Relaxed point defects in MgMoO4 (P2/c)

Each is one defect in a periodic cell, named by the atoms that it adds and removes. Nearby atoms may have rearranged, and its site needn't be the most stable one. Unless it was free, the lattice is the bulk crystal's, which may come from another functional.

Zr in place of one Mg atom (Mg15Mo16O64Zr, charge +2), loosely relaxed in r2SCAN:
96
Lattice="9.3801 -5.7002 0.0075 -9.3801 -5.7002 -0.0075 0.0024 -5.7002 -9.7688" pbc="T T T"
O -3.357 -14.859 -9.485
O 1.33 -14.852 -9.51
O 1.333 -9.157 -9.49
O -3.353 -9.149 -9.468
O -3.544 -12.083 -9.303
O 1.157 -12.091 -9.295
O 5.84 -12.095 -9.281
O 1.135 -6.374 -9.29
Mo -2.361 -7.492 -8.555
Zr 0.004 -15.999 -8.547
Mo -2.357 -13.15 -8.55
Mo 2.362 -13.149 -8.548
Mg -4.674 -10.388 -8.55
Mg 0.002 -10.379 -8.549
Mg 4.68 -10.388 -8.549
Mo 2.367 -7.493 -8.543
O -5.834 -12.095 -7.819
O -1.152 -12.09 -7.805
O 3.549 -12.084 -7.795
O -1.129 -6.375 -7.808
O -1.326 -14.852 -7.592
O -6.019 -9.16 -7.623
O -1.328 -9.156 -7.609
O 3.358 -9.149 -7.631
O 1.297 -13.672 -7.077
O -3.357 -7.935 -7.035
O 1.328 -7.945 -7.049
O 6.029 -7.947 -7.025
O -3.543 -10.715 -6.853
O 1.151 -10.712 -6.847
O 5.824 -10.69 -6.843
O 1.156 -5.023 -6.843
Mg -0.007 -12.415 -6.104
Mo -6.983 -9.597 -6.079
Mo -2.341 -9.644 -6.104
Mo 2.345 -9.631 -6.106
Mg -4.691 -6.716 -6.107
Mg -0.001 -6.74 -6.092
Mg 4.702 -6.702 -6.103
Mo 6.957 -9.618 -6.015
O -5.823 -10.713 -5.369
O -1.14 -10.716 -5.361
O 3.549 -10.71 -5.369
O -1.178 -5 -5.366
O -6.03 -7.959 -5.207
O -1.324 -7.946 -5.171
O 3.352 -7.921 -5.198
O 8.023 -7.945 -5.155
O -8.055 -9.161 -4.613
O -3.353 -9.169 -4.588
O 1.337 -9.153 -4.593
O 5.974 -9.175 -4.548
O 1.151 -12.102 -4.407
O -3.545 -6.406 -4.41
O 1.136 -6.361 -4.418
O 5.839 -6.399 -4.393
Mg 4.691 -10.466 -3.661
Mg -4.688 -10.402 -3.668
Mg 0.009 -10.387 -3.667
Mo -7.044 -7.479 -3.658
Mo -2.334 -7.48 -3.678
Mo 2.335 -7.445 -3.699
Mg -0.007 -4.689 -3.663
Mo 7.048 -7.443 -3.623
O -1.132 -12.062 -2.911
O -5.831 -6.406 -2.929
O -1.148 -6.401 -2.924
O 3.545 -6.399 -2.929
O 3.409 -9.175 -2.774
O -6.025 -9.169 -2.749
O -1.322 -9.16 -2.723
O -1.335 -3.453 -2.737
O 1.36 -7.945 -2.168
O 1.327 -2.246 -2.158
O -3.349 -7.958 -2.131
O 6.032 -7.921 -2.124
O 1.18 -10.7 -1.966
O -3.546 -5.01 -1.959
O 1.142 -5.016 -1.968
O 5.827 -5.012 -1.959
Mo -2.392 -9.596 -1.257
Mo 2.425 -9.618 -1.309
Mg -4.686 -6.715 -1.229
Mg 0.009 -6.715 -1.226
Mg 4.681 -6.703 -1.218
Mo -2.342 -3.931 -1.224
Mo 2.343 -3.945 -1.224
Mg 0.005 -1.038 -1.235
O -1.153 -10.721 -0.484
O -5.823 -4.991 -0.487
O -1.149 -5.012 -0.481
O 3.545 -5.016 -0.476
O -1.297 -7.968 -0.254
O 3.353 -7.949 -0.296
O -1.325 -2.244 -0.28
O 3.361 -2.235 -0.294

Zr in place of one Mg atom (Mg15Mo16O64Zr), loosely relaxed in r2SCAN:
96
Lattice="9.3801 -5.7002 0.0075 -9.3801 -5.7002 -0.0075 0.0024 -5.7002 -9.7688" pbc="T T T"
O 1.339 -14.848 -9.523
O -3.346 -9.15 -9.465
O 1.34 -9.167 -9.473
O -3.344 -14.853 -9.433
O -3.555 -12.08 -9.303
O 1.17 -12.107 -9.288
O 5.844 -12.097 -9.273
O 1.142 -6.38 -9.261
Mo -2.377 -13.181 -8.563
Mg -4.685 -10.401 -8.573
Mg 0.01 -10.418 -8.55
Mo -2.358 -7.504 -8.558
Zr 0.013 -15.997 -8.548
Mo 2.393 -13.176 -8.537
Mg 4.709 -10.396 -8.521
Mo 2.381 -7.509 -8.536
O -5.82 -12.097 -7.825
O -1.15 -12.112 -7.814
O 3.574 -12.082 -7.792
O -1.12 -6.384 -7.824
O -6.015 -9.158 -7.667
O -1.321 -14.851 -7.575
O -1.321 -9.17 -7.623
O 3.368 -9.15 -7.628
O 1.308 -13.668 -7.069
O 1.329 -7.958 -7.032
O -3.346 -7.94 -7.022
O 6.032 -7.949 -7.002
O -3.54 -10.714 -6.865
O 1.151 -10.721 -6.851
O 1.159 -5.007 -6.85
O 5.828 -10.707 -6.814
Mg -0.016 -12.422 -6.122
Mo -6.954 -9.579 -6.061
Mo -2.339 -9.643 -6.113
Mo 2.337 -9.632 -6.106
Mg -4.676 -6.706 -6.092
Mg 0.022 -6.709 -6.106
Mg 4.713 -6.695 -6.102
Mo 6.979 -9.61 -6.001
O -5.791 -10.719 -5.376
O -1.134 -10.714 -5.365
O 3.548 -10.705 -5.366
O -1.152 -5.01 -5.362
O -6.027 -7.957 -5.208
O -1.306 -7.938 -5.197
O 3.367 -7.924 -5.203
O 8.039 -7.946 -5.137
O -3.345 -9.171 -4.599
O 1.338 -9.157 -4.596
O -8.05 -9.146 -4.574
O 5.979 -9.163 -4.521
O 1.131 -12.092 -4.417
O -3.536 -6.419 -4.389
O 1.155 -6.368 -4.42
O 5.84 -6.389 -4.393
Mg 4.696 -10.469 -3.66
Mg -4.679 -10.401 -3.666
Mg 0.011 -10.398 -3.66
Mo -7.079 -7.483 -3.657
Mo -2.286 -7.483 -3.681
Mo 2.361 -7.452 -3.697
Mg 0.011 -4.696 -3.666
Mo 7.042 -7.451 -3.62
O -1.134 -12.067 -2.904
O -5.825 -6.421 -2.948
O -1.112 -6.394 -2.915
O 3.561 -6.387 -2.925
O -1.308 -9.15 -2.761
O 3.416 -9.162 -2.798
O -6.016 -9.172 -2.735
O -1.321 -3.456 -2.731
O 1.361 -7.947 -2.179
O -3.334 -7.959 -2.131
O 6.033 -7.923 -2.114
O 1.324 -2.236 -2.132
O 1.169 -10.714 -1.962
O -3.533 -5.005 -1.96
O 1.151 -5.009 -1.96
O 5.811 -5.018 -1.947
Mo -2.403 -9.578 -1.276
Mo 2.417 -9.611 -1.315
Mg -4.686 -6.709 -1.244
Mg 0.032 -6.722 -1.211
Mg 4.686 -6.692 -1.216
Mo -2.324 -3.93 -1.221
Mo 2.361 -3.942 -1.213
Mg 0.001 -1.006 -1.215
O -1.14 -10.706 -0.466
O -5.812 -5.006 -0.511
O -1.135 -5.019 -0.479
O 3.559 -5.014 -0.456
O -1.293 -7.966 -0.265
O 3.368 -7.948 -0.315
O -1.31 -2.255 -0.292
O 3.366 -2.241 -0.308

Zr in place of one Mg atom (Mg15Mo16O64Zr, charge +1, atomic moments summing to 0.9 μB), loosely relaxed in r2SCAN:
96
Lattice="9.3801 -5.7002 0.0075 -9.3801 -5.7002 -0.0075 0.0024 -5.7002 -9.7688" pbc="T T T"
O -3.354 -14.853 -9.46
O 1.331 -14.846 -9.541
O -3.35 -9.15 -9.475
O 1.334 -9.158 -9.48
O -3.555 -12.079 -9.308
O 1.166 -12.106 -9.29
O 5.847 -12.097 -9.283
O 1.14 -6.371 -9.289
Mo -2.373 -13.161 -8.559
Mg -4.687 -10.386 -8.566
Mg 0.009 -10.404 -8.554
Mo -2.35 -7.489 -8.56
Zr 0.024 -15.978 -8.53
Mo 2.389 -13.173 -8.545
Mg 4.692 -10.39 -8.542
Mo 2.362 -7.492 -8.544
O -5.832 -12.099 -7.827
O -1.157 -12.099 -7.811
O 3.565 -12.077 -7.801
O -1.127 -6.37 -7.814
O -6.021 -9.15 -7.673
O -1.334 -14.845 -7.58
O -1.321 -9.158 -7.624
O 3.362 -9.15 -7.63
O 1.295 -13.676 -7.085
O -3.348 -7.933 -7.039
O 1.327 -7.947 -7.049
O 6.022 -7.944 -7.014
O -3.535 -10.712 -6.871
O 1.152 -10.714 -6.852
O 5.823 -10.697 -6.835
O 1.14 -5.022 -6.846
Mg -0.008 -12.422 -6.119
Mo -6.963 -9.574 -6.06
Mo -2.339 -9.642 -6.116
Mo 2.346 -9.633 -6.111
Mg -4.69 -6.719 -6.107
Mg 0.016 -6.71 -6.1
Mg 4.7 -6.69 -6.105
Mo 6.957 -9.615 -6.012
O -5.791 -10.718 -5.387
O -1.138 -10.713 -5.371
O 3.548 -10.71 -5.37
O -1.178 -4.997 -5.359
O -6.031 -7.954 -5.2
O -1.311 -7.936 -5.185
O 3.357 -7.922 -5.207
O 8.024 -7.941 -5.149
O -3.344 -9.168 -4.602
O -8.067 -9.142 -4.583
O 1.339 -9.148 -4.602
O 5.97 -9.17 -4.541
O 1.133 -12.089 -4.417
O -3.538 -6.413 -4.408
O 1.147 -6.356 -4.419
O 5.84 -6.393 -4.395
Mg 4.692 -10.476 -3.664
Mg -4.686 -10.394 -3.671
Mg 0.01 -10.385 -3.674
Mo -7.074 -7.48 -3.659
Mo -2.309 -7.479 -3.682
Mo 2.347 -7.441 -3.706
Mg -0.001 -4.684 -3.665
Mo 7.046 -7.442 -3.623
O -1.139 -12.055 -2.91
O -5.831 -6.417 -2.941
O -1.13 -6.393 -2.921
O 3.553 -6.392 -2.933
O 3.414 -9.169 -2.793
O -6.025 -9.168 -2.736
O -1.309 -9.15 -2.745
O -1.333 -3.449 -2.737
O 1.362 -7.943 -2.183
O -3.341 -7.957 -2.14
O 6.032 -7.922 -2.122
O 1.317 -2.234 -2.143
O 1.18 -10.702 -1.98
O -3.541 -5.011 -1.966
O 1.145 -5.012 -1.964
O 5.816 -5.013 -1.95
Mo -2.39 -9.584 -1.266
Mo 2.424 -9.616 -1.321
Mg -4.689 -6.719 -1.24
Mg 0.023 -6.718 -1.217
Mg 4.687 -6.693 -1.223
Mo -2.34 -3.931 -1.227
Mo 2.349 -3.943 -1.219
Mg -0.003 -1.006 -1.229
O -1.132 -10.706 -0.473
O -5.82 -4.997 -0.506
O -1.145 -5.011 -0.484
O 3.547 -5.015 -0.469
O -1.297 -7.96 -0.257
O 3.364 -7.948 -0.321
O -1.318 -2.242 -0.287
O 3.359 -2.235 -0.296

Zr in place of one Mg atom (Mg15Mo16O64Zr, charge +2), loosely relaxed in HSE06:
96
Lattice="9.3801 -5.7002 0.0075 -9.3801 -5.7002 -0.0075 0.0024 -5.7002 -9.7688" pbc="T T T"
O -3.349 -14.86 -9.498
O 1.326 -14.86 -9.503
O 1.342 -9.152 -9.5
O -3.344 -9.144 -9.475
O -3.531 -12.102 -9.291
O 1.167 -12.103 -9.284
O 5.85 -12.11 -9.271
O 1.141 -6.379 -9.275
Mo -2.348 -13.156 -8.553
Mo -2.359 -7.491 -8.555
Zr 0.004 -15.999 -8.547
Mo 2.353 -13.157 -8.545
Mg -4.67 -10.375 -8.549
Mg 0.003 -10.361 -8.549
Mg 4.676 -10.375 -8.549
Mo 2.365 -7.491 -8.543
O -5.844 -12.11 -7.829
O -1.162 -12.102 -7.816
O 3.535 -12.103 -7.808
O -1.136 -6.379 -7.823
O -1.322 -14.86 -7.598
O -6.027 -9.16 -7.609
O -1.337 -9.152 -7.598
O 3.349 -9.144 -7.623
O 1.301 -13.67 -7.086
O 1.338 -7.945 -7.06
O 6.046 -7.953 -7.037
O -3.347 -7.934 -7.048
O -3.531 -10.702 -6.839
O 1.162 -10.694 -6.835
O 5.835 -10.675 -6.832
O 1.152 -4.997 -6.845
Mg -0.008 -12.425 -6.103
Mo -6.985 -9.594 -6.082
Mo -2.34 -9.639 -6.105
Mo 2.347 -9.625 -6.107
Mg 0 -6.751 -6.097
Mg -4.693 -6.732 -6.108
Mg 4.708 -6.718 -6.103
Mo 6.957 -9.612 -6.016
O -5.836 -10.699 -5.381
O -1.15 -10.7 -5.371
O 3.539 -10.694 -5.383
O -1.191 -4.98 -5.376
O -6.041 -7.966 -5.204
O -1.332 -7.945 -5.161
O 3.343 -7.92 -5.189
O 8.014 -7.946 -5.145
O -8.044 -9.16 -4.622
O -3.344 -9.168 -4.599
O 1.347 -9.151 -4.603
O 5.983 -9.179 -4.561
O 1.163 -12.117 -4.395
O -3.537 -6.425 -4.395
O 1.146 -6.376 -4.409
O 5.85 -6.414 -4.379
Mg 4.692 -10.461 -3.661
Mg -4.688 -10.39 -3.668
Mg 0.01 -10.374 -3.666
Mo -7.046 -7.487 -3.659
Mo -2.332 -7.487 -3.677
Mo 2.333 -7.45 -3.7
Mg -0.007 -4.675 -3.664
Mo 7.05 -7.45 -3.622
O -1.142 -12.076 -2.921
O -5.84 -6.425 -2.944
O -1.16 -6.417 -2.936
O 3.533 -6.415 -2.943
O 3.401 -9.179 -2.761
O -6.034 -9.168 -2.738
O -1.333 -9.159 -2.715
O -1.344 -3.451 -2.726
O 1.369 -7.946 -2.178
O 1.334 -2.245 -2.169
O -3.337 -7.965 -2.135
O 6.04 -7.92 -2.134
O 1.194 -10.68 -1.954
O 1.153 -4.999 -1.957
O -3.536 -4.994 -1.945
O 5.84 -4.998 -1.946
Mo -2.391 -9.594 -1.254
Mo 2.426 -9.613 -1.306
Mg -4.684 -6.731 -1.229
Mg 0.011 -6.725 -1.227
Mg 4.675 -6.719 -1.219
Mo -2.344 -3.925 -1.222
Mo 2.343 -3.94 -1.224
Mg 0.003 -1.05 -1.231
O -1.149 -10.697 -0.482
O -5.833 -4.975 -0.496
O -1.16 -4.993 -0.493
O 3.534 -5.003 -0.489
O 3.336 -7.953 -0.285
O -1.334 -2.244 -0.27
O 3.35 -2.234 -0.282
O -1.3 -7.968 -0.245

Zr in place of one Mg atom (Mg15Mo16O64Zr, charge +1, atomic moments summing to 0.9 μB), relaxed in HSE06:
96
Lattice="9.3801 -5.7002 0.0075 -9.3801 -5.7002 -0.0075 0.0024 -5.7002 -9.7688" pbc="T T T"
O 1.295 -14.851 -9.574
O -3.356 -14.86 -9.492
O 1.347 -9.16 -9.481
O -3.341 -9.148 -9.483
O 1.183 -12.152 -9.266
O -3.547 -12.103 -9.299
O 5.857 -12.113 -9.274
O 1.145 -6.375 -9.282
Mo -2.365 -13.156 -8.556
Mg -4.701 -10.364 -8.569
Mg 0.022 -10.397 -8.554
Mo -2.343 -7.483 -8.554
Mo 2.409 -13.216 -8.534
Mg 4.674 -10.388 -8.542
Mo 2.352 -7.49 -8.542
Zr 0.089 -15.964 -8.447
O -5.845 -12.119 -7.838
O -1.172 -12.105 -7.819
O 3.553 -12.099 -7.808
O -1.138 -6.372 -7.825
O -6.054 -9.153 -7.746
O -1.352 -14.849 -7.597
O -1.325 -9.152 -7.613
O 3.352 -9.15 -7.618
O 1.283 -13.709 -7.097
O 1.335 -7.954 -7.061
O -3.337 -7.931 -7.047
O 6.025 -7.941 -7.033
O -3.519 -10.691 -6.863
O 1.164 -10.703 -6.835
O 5.825 -10.681 -6.829
O 1.103 -5.038 -6.823
Mg -0.002 -12.445 -6.12
Mo -2.335 -9.632 -6.119
Mo 2.349 -9.63 -6.111
Mg -4.697 -6.74 -6.105
Mg 0.029 -6.71 -6.098
Mg 4.699 -6.696 -6.103
Mo 6.942 -9.607 -6.019
Mo -6.926 -9.55 -6.014
O -5.773 -10.706 -5.401
O -1.151 -10.697 -5.383
O 3.536 -10.698 -5.38
O -1.219 -4.967 -5.355
O -6.049 -7.948 -5.186
O -1.317 -7.934 -5.163
O 3.343 -7.919 -5.2
O 8.006 -7.939 -5.144
O -3.335 -9.166 -4.608
O 5.965 -9.172 -4.561
O 1.345 -9.141 -4.615
O -8.072 -9.115 -4.536
O 1.129 -12.085 -4.399
O -3.53 -6.428 -4.395
O 1.156 -6.364 -4.396
O 5.855 -6.409 -4.378
Mg 4.683 -10.483 -3.66
Mg -4.679 -10.379 -3.661
Mg 0.005 -10.366 -3.681
Mo -2.32 -7.487 -3.673
Mo 2.344 -7.446 -3.707
Mg 0.004 -4.661 -3.66
Mo -7.12 -7.486 -3.646
Mo 7.048 -7.449 -3.62
O -5.854 -6.451 -2.955
O -1.15 -12.073 -2.912
O -1.149 -6.419 -2.926
O 3.545 -6.41 -2.947
O 3.395 -9.182 -2.784
O -6.032 -9.171 -2.708
O -1.329 -9.161 -2.717
O -1.35 -3.45 -2.727
O 1.367 -7.945 -2.201
O -3.333 -7.966 -2.144
O 6.037 -7.923 -2.132
O 1.317 -2.226 -2.132
O 1.184 -10.683 -1.984
O -3.535 -4.999 -1.951
O 1.156 -4.996 -1.939
O 5.853 -4.998 -1.939
Mo 2.414 -9.617 -1.325
Mo -2.366 -9.604 -1.233
Mg -4.698 -6.75 -1.248
Mg 0.036 -6.733 -1.206
Mg 4.68 -6.716 -1.221
Mo -2.347 -3.929 -1.222
Mo 2.359 -3.945 -1.208
Mg -0.009 -1.006 -1.21
O -1.14 -10.676 -0.458
O -5.844 -4.991 -0.529
O -1.157 -4.992 -0.492
O 3.542 -5.017 -0.479
O 3.342 -7.959 -0.33
O -1.324 -7.949 -0.255
O -1.331 -2.238 -0.275
O 3.348 -2.244 -0.278
